Relaxed structures: Pa-3 FeS2(100) on I-42m Cu2CdSnS4(001)

1 cell of FeS2(100) on 1 of Cu2CdSnS4(001), with [001] along [100]; the film is strained by +3.1% and +3.1% in the plane and −0.8% along its normal. The learned potential PET-MAD placed the film on the substrate, for up to three pairs of terminations. DFT then relaxed up to 6 Å on each side of the interface, with the rest of the substrate held and the rest of the film rigid, and the same atoms of each slab alone.

The interface (5 Cd, 10 Cu, 18 Fe, 56 S and 5 Sn atoms), relaxed in r2SCAN+rVV10:
94
Lattice="5.559 0 0 0 5.559 0 0 0 64" pbc="T T F"
Cu 0.001 2.786 7.407
S 4.006 1.345 7.486
S 1.565 4.215 7.486
Cd 0.002 0 8.992
Sn 2.784 2.78 9.021
S 1.438 1.434 10.548
S 4.131 4.121 10.547
Cu 0.003 2.775 11.723
Cu 2.784 5.553 11.719
S 4.217 1.342 12.92
S 1.342 4.217 12.92
Sn 0 0 14.44
Cd 2.78 2.78 14.44
S 1.342 1.342 15.959
S 4.217 4.217 15.959
Cu 2.78 0 17.154
Cu 0 2.78 17.154
S 4.122 1.437 18.348
S 1.437 4.122 18.348
Cd 0 0 19.868
Sn 2.78 2.78 19.868
S 1.437 1.437 21.387
S 4.122 4.122 21.387
Cu 2.78 0 22.582
Cu 0 2.78 22.582
S 4.217 1.342 23.776
S 1.342 4.217 23.776
Sn 0 0 25.296
Cd 2.78 2.78 25.296
S 1.342 1.342 26.816
S 4.217 4.217 26.816
Cu 2.781 0.006 28.005
Cu 5.553 2.77 28.006
S 4.102 1.452 29.2
S 1.392 4.161 29.191
Sn 2.732 2.822 30.711
Cd 5.484 5.539 30.758
S 1.708 1.213 32.176
S 4.231 3.918 32.3
Cu 5.327 2.069 32.578
S 1.624 4.762 34.12
S 4.452 0.724 34.166
Fe 3.711 4.197 34.672
Fe 0.967 1.305 34.762
S 3.12 2.026 35.252
S 0.356 3.494 35.269
S 3.149 4.785 36.743
S 0.371 0.736 36.772
Fe 3.778 1.383 37.364
Fe 0.996 4.149 37.371
S 1.638 2.016 37.984
S 4.415 3.517 37.974
S 4.409 0.741 39.437
S 1.631 4.791 39.439
Fe 0.998 1.377 40.044
Fe 3.776 4.159 40.044
S 3.145 2.015 40.649
S 0.361 3.524 40.651
S 0.361 0.745 42.111
S 3.146 4.795 42.113
Fe 3.776 1.381 42.717
Fe 0.996 4.156 42.719
S 1.631 2.011 43.322
S 4.409 3.521 43.325
S 4.409 0.741 44.783
S 1.631 4.791 44.785
Fe 0.998 1.377 45.39
Fe 3.776 4.159 45.39
S 3.145 2.015 45.994
S 0.361 3.524 45.997
S 0.361 0.745 47.457
S 3.146 4.795 47.459
Fe 3.776 1.381 48.063
Fe 0.996 4.156 48.065
S 1.631 2.011 48.668
S 4.409 3.521 48.67
S 4.409 0.741 50.128
S 1.631 4.791 50.131
Fe 0.998 1.377 50.735
Fe 3.776 4.159 50.736
S 3.145 2.015 51.34
S 0.361 3.524 51.343
S 0.347 0.734 52.788
S 3.127 4.801 52.79
Fe 3.769 1.382 53.391
Fe 0.988 4.155 53.393
S 1.633 2.015 53.977
S 4.413 3.519 53.98
S 4.449 0.726 55.54
S 1.668 4.807 55.543
Fe 1.067 1.446 55.94
Fe 3.848 4.09 55.942
S 3.105 2.061 56.619
S 0.324 3.472 56.622

The strained slab of Pa-3 FeS2(100) alone (18 Fe and 36 S atoms), relaxed in r2SCAN+rVV10:
54
Lattice="5.559 0 0 0 5.559 0 0 0 35.84" pbc="T T F"
S 4.466 0.707 6.647
S 1.682 4.87 6.648
Fe 0.918 1.328 7.323
Fe 3.694 4.251 7.323
S 3.107 2.044 7.742
S 0.323 3.533 7.743
S 0.345 0.758 9.299
S 3.124 4.821 9.299
Fe 3.759 1.4 9.894
Fe 0.98 4.178 9.894
S 1.618 2.041 10.51
S 4.397 3.538 10.51
S 4.387 0.763 11.967
S 1.609 4.813 11.969
Fe 0.976 1.399 12.574
Fe 3.754 4.181 12.574
S 3.123 2.038 13.179
S 0.34 3.546 13.181
S 0.339 0.767 14.641
S 3.125 4.817 14.643
Fe 3.755 1.403 15.247
Fe 0.974 4.178 15.249
S 1.609 2.034 15.852
S 4.388 3.543 15.855
S 4.387 0.763 17.313
S 1.609 4.813 17.315
Fe 0.976 1.399 17.92
Fe 3.754 4.181 17.92
S 3.123 2.038 18.524
S 0.34 3.546 18.527
S 0.339 0.767 19.987
S 3.125 4.817 19.988
Fe 3.755 1.403 20.593
Fe 0.974 4.178 20.595
S 1.609 2.034 21.198
S 4.388 3.543 21.2
S 4.387 0.763 22.658
S 1.609 4.813 22.661
Fe 0.976 1.399 23.265
Fe 3.754 4.181 23.266
S 3.123 2.038 23.87
S 0.34 3.546 23.873
S 0.325 0.756 25.317
S 3.106 4.824 25.32
Fe 3.747 1.404 25.921
Fe 0.967 4.177 25.923
S 1.612 2.037 26.507
S 4.391 3.541 26.509
S 4.427 0.748 28.07
S 1.647 4.829 28.073
Fe 1.046 1.469 28.47
Fe 3.826 4.112 28.472
S 3.083 2.083 29.149
S 0.302 3.494 29.151
